Relaxed structures from a DFT study of MoF6 adsorbed on bare Ti(0001)

They can include metastable forms and reference structures, such as a clean host or a free molecule. Learned potentials proposed many of the starting structures, and made any amorphous part.

A slab (F6MoTi64, net moment 6.9 μB), relaxed in r2SCAN+rVV10 with the first 32 atoms held:
71
Lattice="11.7103 0 0 -5.8552 10.1414 0 0 0 28" pbc="T T F"
Ti 0 1.69 5
Ti 2.928 1.69 5
Ti 5.855 1.69 5
Ti 8.783 1.69 5
Ti -1.464 4.226 5
Ti 1.464 4.226 5
Ti 4.391 4.226 5
Ti 7.319 4.226 5
Ti -2.928 6.761 5
Ti 0 6.761 5
Ti 2.928 6.761 5
Ti 5.855 6.761 5
Ti -4.391 9.296 5
Ti -1.464 9.296 5
Ti 1.464 9.296 5
Ti 4.391 9.296 5
Ti 1.464 0.845 7.313
Ti 4.391 0.845 7.313
Ti 7.319 0.845 7.313
Ti 10.246 0.845 7.313
Ti 0 3.381 7.313
Ti 2.928 3.381 7.313
Ti 5.855 3.381 7.313
Ti 8.783 3.381 7.313
Ti -1.464 5.916 7.313
Ti 1.464 5.916 7.313
Ti 4.391 5.916 7.313
Ti 7.319 5.916 7.313
Ti -2.928 8.451 7.313
Ti 0 8.451 7.313
Ti 2.928 8.451 7.313
Ti 5.855 8.451 7.313
Ti 8.593 1.793 9.601
Ti 4.385 9.093 9.589
Ti 0.226 1.76 9.651
Ti 4.367 4.253 9.729
Ti -2.892 6.712 9.74
Ti -0.026 6.745 9.708
Ti 2.864 6.779 9.744
Ti -1.456 9.294 9.691
Ti 2.99 1.625 9.801
Ti 5.891 1.609 9.779
Ti -1.437 4.046 9.81
Ti 1.382 4.21 9.846
Ti 7.371 4.28 9.772
Ti 5.889 6.81 9.794
Ti -4.5 9.32 9.827
Ti 1.576 9.356 9.836
Ti 10.304 0.953 11.347
Ti 4.507 0.753 11.933
Ti 2.956 3.379 11.948
Ti 5.835 3.382 11.852
Ti 1.451 5.969 11.899
Ti 4.38 5.965 11.919
Ti 7.291 6.007 11.943
Ti -2.863 8.411 11.855
Ti -0.002 8.415 11.866
Ti -1.405 5.763 11.961
Ti 1.498 0.808 12.089
Ti 8.749 3.281 12.09
Ti 3.082 8.534 12.054
Ti 7.451 0.862 12.193
Ti 5.754 8.635 12.153
Ti -0.049 3.249 12.545
F 1.753 2.479 13.28
F -1.664 4.295 13.373
Mo 10.146 0.713 13.562
F 2.474 9.666 13.638
F 8.408 1.967 13.746
F -5.423 9.957 13.678
F -0.44 2.253 14.28

A slab (F6MoTi64, net moment 6.5 μB), relaxed in r2SCAN+rVV10 with the first 32 atoms held:
71
Lattice="11.7103 0 0 -5.8552 10.1414 0 0 0 28" pbc="T T F"
Ti 0 1.69 5
Ti 2.928 1.69 5
Ti 5.855 1.69 5
Ti 8.783 1.69 5
Ti -1.464 4.226 5
Ti 1.464 4.226 5
Ti 4.391 4.226 5
Ti 7.319 4.226 5
Ti -2.928 6.761 5
Ti 0 6.761 5
Ti 2.928 6.761 5
Ti 5.855 6.761 5
Ti -4.391 9.296 5
Ti -1.464 9.296 5
Ti 1.464 9.296 5
Ti 4.391 9.296 5
Ti 1.464 0.845 7.313
Ti 4.391 0.845 7.313
Ti 7.319 0.845 7.313
Ti 10.246 0.845 7.313
Ti 0 3.381 7.313
Ti 2.928 3.381 7.313
Ti 5.855 3.381 7.313
Ti 8.783 3.381 7.313
Ti -1.464 5.916 7.313
Ti 1.464 5.916 7.313
Ti 4.391 5.916 7.313
Ti 7.319 5.916 7.313
Ti -2.928 8.451 7.313
Ti 0 8.451 7.313
Ti 2.928 8.451 7.313
Ti 5.855 8.451 7.313
Ti -0.167 1.753 9.595
Ti 3.112 1.788 9.623
Ti -4.414 9.112 9.595
Ti 2.897 6.721 9.722
Ti 0.063 6.791 9.72
Ti 1.419 9.281 9.721
Ti 5.853 1.64 9.774
Ti 8.796 1.657 9.818
Ti 1.47 4.093 9.8
Ti -1.399 4.192 9.769
Ti 4.351 4.24 9.772
Ti 7.381 4.257 9.79
Ti -2.921 6.825 9.768
Ti 5.836 6.782 9.817
Ti 4.445 9.323 9.845
Ti -1.57 9.358 9.799
Ti 1.489 0.857 11.356
Ti -1.437 5.928 11.77
Ti 7.333 0.799 11.898
Ti 5.882 3.391 11.885
Ti 4.363 5.943 11.897
Ti 2.848 8.4 11.88
Ti 8.837 3.373 12.003
Ti 1.438 5.787 11.992
Ti 7.344 5.963 12.004
Ti -0.118 8.486 11.991
Ti 10.364 0.818 12.149
Ti 0.098 3.251 12.077
Ti -2.987 8.597 12.074
Ti 5.894 8.56 12.148
Ti 4.331 0.888 12.177
Ti 2.94 3.299 12.176
F -1.478 2.586 13.301
F -4.35 7.564 13.3
F 1.462 4.233 13.383
F -1.454 9.283 13.382
Mo 1.458 0.837 13.529
F 3.28 1.888 13.787
F 5.482 9.921 13.774

A slab (F6MoTi64, net moment 10.3 μB), relaxed in r2SCAN+rVV10 with the first 32 atoms held:
71
Lattice="11.7103 0 0 -5.8552 10.1414 0 0 0 28" pbc="T T F"
Ti 0 1.69 5
Ti 2.928 1.69 5
Ti 5.855 1.69 5
Ti 8.783 1.69 5
Ti -1.464 4.226 5
Ti 1.464 4.226 5
Ti 4.391 4.226 5
Ti 7.319 4.226 5
Ti -2.928 6.761 5
Ti 0 6.761 5
Ti 2.928 6.761 5
Ti 5.855 6.761 5
Ti -4.391 9.296 5
Ti -1.464 9.296 5
Ti 1.464 9.296 5
Ti 4.391 9.296 5
Ti 1.464 0.845 7.313
Ti 4.391 0.845 7.313
Ti 7.319 0.845 7.313
Ti 10.246 0.845 7.313
Ti 0 3.381 7.313
Ti 2.928 3.381 7.313
Ti 5.855 3.381 7.313
Ti 8.783 3.381 7.313
Ti -1.464 5.916 7.313
Ti 1.464 5.916 7.313
Ti 4.391 5.916 7.313
Ti 7.319 5.916 7.313
Ti -2.928 8.451 7.313
Ti 0 8.451 7.313
Ti 2.928 8.451 7.313
Ti 5.855 8.451 7.313
Ti -2.906 6.528 9.595
Ti -4.578 9.425 9.606
Ti -1.258 9.401 9.592
Ti 8.733 1.725 9.738
Ti 2.951 6.767 9.686
Ti 2.928 1.565 9.801
Ti 5.792 1.727 9.808
Ti 0.066 1.753 9.794
Ti -1.392 4.238 9.838
Ti 1.483 4.197 9.755
Ti 4.381 4.209 9.751
Ti 7.246 4.263 9.803
Ti -0.1 6.828 9.806
Ti 5.991 6.854 9.786
Ti 1.49 9.232 9.82
Ti 4.391 9.217 9.754
Ti -2.961 8.433 11.319
Ti 10.188 0.85 11.808
Ti 1.499 5.944 11.839
Ti 4.461 5.958 11.857
Ti 2.979 8.387 11.94
Ti 7.299 0.832 11.962
Ti 2.945 3.323 11.964
Ti 0.07 3.391 12.023
Ti 5.81 3.397 11.986
Ti 8.769 3.423 11.971
Ti 7.392 6.026 12.047
Ti 4.322 0.72 12.068
Ti 1.494 0.753 12.115
Ti -1.459 6.013 12.135
Ti -0.095 8.431 12.137
Ti 5.97 8.503 12.128
F 1.496 2.513 13.247
F 4.412 2.477 13.208
F 5.891 0.072 13.28
F 8.762 5.065 13.273
Mo -2.995 8.547 13.49
F -4.859 9.587 13.697
F -1.164 7.473 13.75

A slab (F6MoTi64, net moment 0.2 μB), relaxed in r2SCAN+rVV10 with the first 32 atoms held:
71
Lattice="11.7103 0 0 -5.8552 10.1414 0 0 0 28" pbc="T T F"
Ti 0 1.69 5
Ti 2.928 1.69 5
Ti 5.855 1.69 5
Ti 8.783 1.69 5
Ti -1.464 4.226 5
Ti 1.464 4.226 5
Ti 4.391 4.226 5
Ti 7.319 4.226 5
Ti -2.928 6.761 5
Ti 0 6.761 5
Ti 2.928 6.761 5
Ti 5.855 6.761 5
Ti -4.391 9.296 5
Ti -1.464 9.296 5
Ti 1.464 9.296 5
Ti 4.391 9.296 5
Ti 1.464 0.845 7.313
Ti 4.391 0.845 7.313
Ti 7.319 0.845 7.313
Ti 10.246 0.845 7.313
Ti 0 3.381 7.313
Ti 2.928 3.381 7.313
Ti 5.855 3.381 7.313
Ti 8.783 3.381 7.313
Ti -1.464 5.916 7.313
Ti 1.464 5.916 7.313
Ti 4.391 5.916 7.313
Ti 7.319 5.916 7.313
Ti -2.928 8.451 7.313
Ti 0 8.451 7.313
Ti 2.928 8.451 7.313
Ti 5.855 8.451 7.313
Ti 2.896 1.611 9.711
Ti 5.777 1.642 9.721
Ti 0.044 1.752 9.703
Ti 4.447 4.201 9.703
Ti -2.853 6.756 9.702
Ti 2.918 6.751 9.734
Ti -1.541 9.298 9.712
Ti 1.473 9.348 9.704
Ti 8.741 1.702 9.765
Ti -1.496 4.197 9.767
Ti 7.312 4.178 9.765
Ti 1.458 4.308 9.791
Ti 0.075 6.712 9.789
Ti 5.844 6.812 9.797
Ti -4.492 9.235 9.774
Ti 4.435 9.257 9.796
Ti 10.303 0.92 11.849
Ti 2.933 3.28 11.803
Ti -0.08 8.499 11.808
Ti 1.42 0.796 11.916
Ti 7.261 0.94 11.944
Ti 5.91 3.277 11.946
Ti -1.457 5.918 11.945
Ti 7.41 5.925 11.852
Ti -2.988 8.432 11.918
Ti 4.344 0.813 11.968
Ti 0.01 3.38 11.952
Ti 8.807 3.393 11.99
Ti 4.64 5.548 12.118
Ti 2.74 8.847 12.118
Ti 5.846 8.443 12.189
Ti 1.286 5.808 12.364
F 3.101 6.858 12.584
F 5.185 8.065 14.005
F 2.499 8.828 14.149
F 4.509 5.358 14.151
F 1.656 6.024 14.348
Mo 3.449 7.062 14.701
F 3.808 7.272 16.551

A slab (F6MoTi64, net moment 9.3 μB), relaxed in rev-vdW-DF2 with the first 32 atoms held:
71
Lattice="11.6682 0 0 -5.8341 10.1049 0 0 0 27.8992" pbc="T T F"
Ti 0 1.684 4.982
Ti 2.917 1.684 4.982
Ti 5.834 1.684 4.982
Ti 8.751 1.684 4.982
Ti -1.459 4.211 4.982
Ti 1.459 4.211 4.982
Ti 4.375 4.211 4.982
Ti 7.293 4.211 4.982
Ti -2.917 6.737 4.982
Ti 0 6.737 4.982
Ti 2.917 6.737 4.982
Ti 5.834 6.737 4.982
Ti -4.375 9.262 4.982
Ti -1.459 9.262 4.982
Ti 1.459 9.262 4.982
Ti 4.375 9.262 4.982
Ti 1.459 0.842 7.287
Ti 4.375 0.842 7.287
Ti 7.293 0.842 7.287
Ti 10.209 0.842 7.287
Ti 0 3.369 7.287
Ti 2.918 3.369 7.287
Ti 5.834 3.369 7.287
Ti 8.751 3.369 7.287
Ti -1.459 5.895 7.287
Ti 1.459 5.895 7.287
Ti 4.375 5.895 7.287
Ti 7.293 5.895 7.287
Ti -2.917 8.421 7.287
Ti 0 8.421 7.287
Ti 2.918 8.421 7.287
Ti 5.834 8.421 7.287
Ti 0.031 1.705 9.566
Ti 2.973 1.711 9.612
Ti 7.29 4.09 9.645
Ti -0.025 6.687 9.636
Ti -1.549 9.228 9.594
Ti 4.579 9.331 9.612
Ti 5.821 1.779 9.662
Ti -1.523 4.191 9.653
Ti 1.381 4.234 9.675
Ti 4.469 4.293 9.694
Ti 2.847 6.612 9.685
Ti -2.844 6.732 9.65
Ti -4.36 9.088 9.737
Ti 1.341 9.356 9.66
Ti 8.871 1.528 9.788
Ti 5.67 6.793 9.769
Ti 4.446 0.712 11.733
Ti 1.555 0.812 11.691
Ti 7.285 5.85 11.694
F 2.487 6.966 11.69
Ti -0.059 3.251 11.789
Ti 2.896 3.389 11.794
Ti -0.038 8.382 11.789
Ti 3.175 8.857 11.791
Ti 10.545 0.782 11.92
Ti 7.24 0.995 11.863
Ti 8.722 3.353 11.857
Ti -1.399 5.791 11.864
Ti -2.813 8.336 11.891
Ti 5.854 3.479 11.957
Ti 1.306 5.466 12.351
Ti 4.262 6.018 12.369
Ti 5.914 8.409 12.385
F 4.343 4.053 13.2
F 2.462 8.619 13.676
F 2.562 5.996 13.898
Mo 4.173 7.518 14.163
F 5.922 8.592 14.346
F 5.015 6.263 15.313

A slab (F6MoTi64, net moment 2.8 μB), relaxed in vdW-DF2 with the first 32 atoms held:
71
Lattice="11.8977 0 0 -5.9488 10.3037 0 0 0 28.448" pbc="T T F"
Ti 0 1.717 5.08
Ti 2.975 1.717 5.08
Ti 5.949 1.717 5.08
Ti 8.924 1.717 5.08
Ti -1.487 4.294 5.08
Ti 1.487 4.294 5.08
Ti 4.461 4.294 5.08
Ti 7.436 4.294 5.08
Ti -2.975 6.869 5.08
Ti 0 6.869 5.08
Ti 2.975 6.869 5.08
Ti 5.949 6.869 5.08
Ti -4.461 9.445 5.08
Ti -1.487 9.445 5.08
Ti 1.487 9.445 5.08
Ti 4.461 9.445 5.08
Ti 1.487 0.859 7.43
Ti 4.461 0.859 7.43
Ti 7.436 0.859 7.43
Ti 10.41 0.859 7.43
Ti 0 3.435 7.43
Ti 2.975 3.435 7.43
Ti 5.949 3.435 7.43
Ti 8.924 3.435 7.43
Ti -1.487 6.011 7.43
Ti 1.487 6.011 7.43
Ti 4.461 6.011 7.43
Ti 7.436 6.011 7.43
Ti -2.975 8.586 7.43
Ti 0 8.586 7.43
Ti 2.975 8.586 7.43
Ti 5.949 8.586 7.43
Ti 2.872 1.837 9.678
Ti 6.104 1.846 9.746
Ti -1.507 9.198 9.744
Ti 0.094 6.884 9.838
Ti 5.936 6.9 9.798
Ti -0.01 1.748 9.946
Ti 8.932 1.654 9.869
Ti -1.528 4.238 9.891
Ti 1.416 4.329 9.887
Ti -3.097 6.895 9.899
Ti 2.949 6.853 9.858
Ti -4.367 9.456 9.893
Ti 1.364 9.53 9.889
Ti 4.521 9.49 9.891
Ti 4.423 4.24 9.99
Ti 7.331 4.345 9.972
Ti 4.559 0.732 11.561
Ti -1.497 6.084 11.944
Ti 1.708 0.869 12.06
Ti 8.842 3.381 12.078
Ti 4.513 6.133 12.077
Ti 7.364 6.078 12.117
Ti 2.958 8.596 12.115
Ti 5.994 8.586 12.115
Ti 7.38 0.913 12.201
Ti 10.38 0.913 12.171
Ti 2.862 3.217 12.191
Ti -0.052 3.526 12.219
Ti 1.476 6.008 12.176
Ti 0.011 8.559 12.181
Ti 5.818 3.319 12.316
Ti -2.901 8.593 12.506
F 3.061 6.736 13.446
F 4.595 9.544 13.43
F 1.507 4.304 13.478
F 1.448 9.49 13.468
Mo 3.837 0.949 13.747
F 4.287 3.137 13.824
F -2.41 9.221 14.345

A slab (F6MoTi64, net moment 9.5 μB), relaxed in rev-vdW-DF2 with the first 32 atoms held:
71
Lattice="11.6682 0 0 -5.8341 10.1049 0 0 0 27.8992" pbc="T T F"
Ti 0 1.684 4.982
Ti 2.917 1.684 4.982
Ti 5.834 1.684 4.982
Ti 8.751 1.684 4.982
Ti -1.459 4.211 4.982
Ti 1.459 4.211 4.982
Ti 4.375 4.211 4.982
Ti 7.293 4.211 4.982
Ti -2.917 6.737 4.982
Ti 0 6.737 4.982
Ti 2.917 6.737 4.982
Ti 5.834 6.737 4.982
Ti -4.375 9.262 4.982
Ti -1.459 9.262 4.982
Ti 1.459 9.262 4.982
Ti 4.375 9.262 4.982
Ti 1.459 0.842 7.287
Ti 4.375 0.842 7.287
Ti 7.293 0.842 7.287
Ti 10.209 0.842 7.287
Ti 0 3.369 7.287
Ti 2.918 3.369 7.287
Ti 5.834 3.369 7.287
Ti 8.751 3.369 7.287
Ti -1.459 5.895 7.287
Ti 1.459 5.895 7.287
Ti 4.375 5.895 7.287
Ti 7.293 5.895 7.287
Ti -2.917 8.421 7.287
Ti 0 8.421 7.287
Ti 2.918 8.421 7.287
Ti 5.834 8.421 7.287
Ti 5.596 1.784 9.546
Ti 8.967 1.798 9.509
Ti 1.468 9.02 9.517
Ti 1.417 4.221 9.597
Ti 2.842 1.569 9.725
Ti 7.261 4.051 9.712
Ti 4.47 4.238 9.704
Ti -1.49 4.306 9.655
Ti -2.913 6.718 9.73
Ti 3.021 6.725 9.676
Ti 5.846 6.717 9.674
Ti -0.08 6.819 9.745
Ti -1.355 9.335 9.711
Ti -0.012 1.603 9.757
Ti -4.412 9.277 9.75
Ti 4.246 9.313 9.785
Ti 7.344 0.952 11.21
Ti 2.88 3.417 11.7
Ti 8.785 3.315 11.849
Ti -0.014 3.396 11.767
Ti 1.487 5.893 11.752
Ti 7.274 5.81 11.859
Ti -1.404 5.91 11.936
Ti 4.369 5.86 11.863
Ti 5.803 8.344 11.88
Ti -2.872 8.446 11.875
Ti 1.42 0.867 12.005
Ti 4.429 0.896 12.039
Ti 2.749 8.447 11.985
Ti 10.082 0.772 12.113
Ti 5.894 3.247 12.101
Ti 0.083 8.659 12.061
F 7.321 7.519 13.075
F -1.399 7.57 13.145
F 5.86 9.986 13.177
F -2.935 10.096 13.2
Mo 7.147 0.582 13.38
F 3.211 9.726 13.603
F 5.429 1.863 13.653

A slab (F6MoTi64, net moment 3 μB), relaxed in vdW-DF2 with the first 32 atoms held:
71
Lattice="11.8977 0 0 -5.9488 10.3037 0 0 0 28.448" pbc="T T F"
Ti 0 1.717 5.08
Ti 2.975 1.717 5.08
Ti 5.949 1.717 5.08
Ti 8.924 1.717 5.08
Ti -1.487 4.294 5.08
Ti 1.487 4.294 5.08
Ti 4.461 4.294 5.08
Ti 7.436 4.294 5.08
Ti -2.975 6.869 5.08
Ti 0 6.869 5.08
Ti 2.975 6.869 5.08
Ti 5.949 6.869 5.08
Ti -4.461 9.445 5.08
Ti -1.487 9.445 5.08
Ti 1.487 9.445 5.08
Ti 4.461 9.445 5.08
Ti 1.487 0.859 7.43
Ti 4.461 0.859 7.43
Ti 7.436 0.859 7.43
Ti 10.41 0.859 7.43
Ti 0 3.435 7.43
Ti 2.975 3.435 7.43
Ti 5.949 3.435 7.43
Ti 8.924 3.435 7.43
Ti -1.487 6.011 7.43
Ti 1.487 6.011 7.43
Ti 4.461 6.011 7.43
Ti 7.436 6.011 7.43
Ti -2.975 8.586 7.43
Ti 0 8.586 7.43
Ti 2.975 8.586 7.43
Ti 5.949 8.586 7.43
Ti 5.717 1.818 9.735
Ti 9.148 1.828 9.703
Ti 1.498 9.207 9.719
Ti 1.45 4.303 9.784
Ti -1.506 4.381 9.835
Ti -0.003 1.636 9.944
Ti 2.911 1.614 9.923
Ti 7.403 4.135 9.898
Ti 4.546 4.319 9.903
Ti -2.97 6.84 9.924
Ti 5.962 6.843 9.867
Ti -0.078 6.947 9.934
Ti 3.076 6.867 9.859
Ti -4.487 9.459 9.946
Ti -1.384 9.511 9.902
Ti 4.336 9.496 9.979
Ti 7.493 0.979 11.458
Ti 2.917 3.493 11.95
Ti -0.01 3.463 11.996
Ti 1.524 6.007 11.98
Ti 8.964 3.399 12.072
Ti 7.412 5.913 12.095
Ti 4.442 5.985 12.096
Ti 5.916 8.507 12.113
Ti -2.924 8.598 12.111
Ti 1.454 0.895 12.239
Ti -1.432 6.005 12.163
Ti 2.821 8.597 12.232
Ti 10.295 0.801 12.344
Ti 4.519 0.887 12.257
Ti 6 3.33 12.313
Ti 0.094 8.82 12.319
F 7.46 7.651 13.331
F -1.407 7.693 13.399
F 5.98 10.19 13.427
F -2.993 10.295 13.45
Mo 7.259 0.571 13.676
F 5.491 1.922 13.893
F 3.278 9.908 13.864
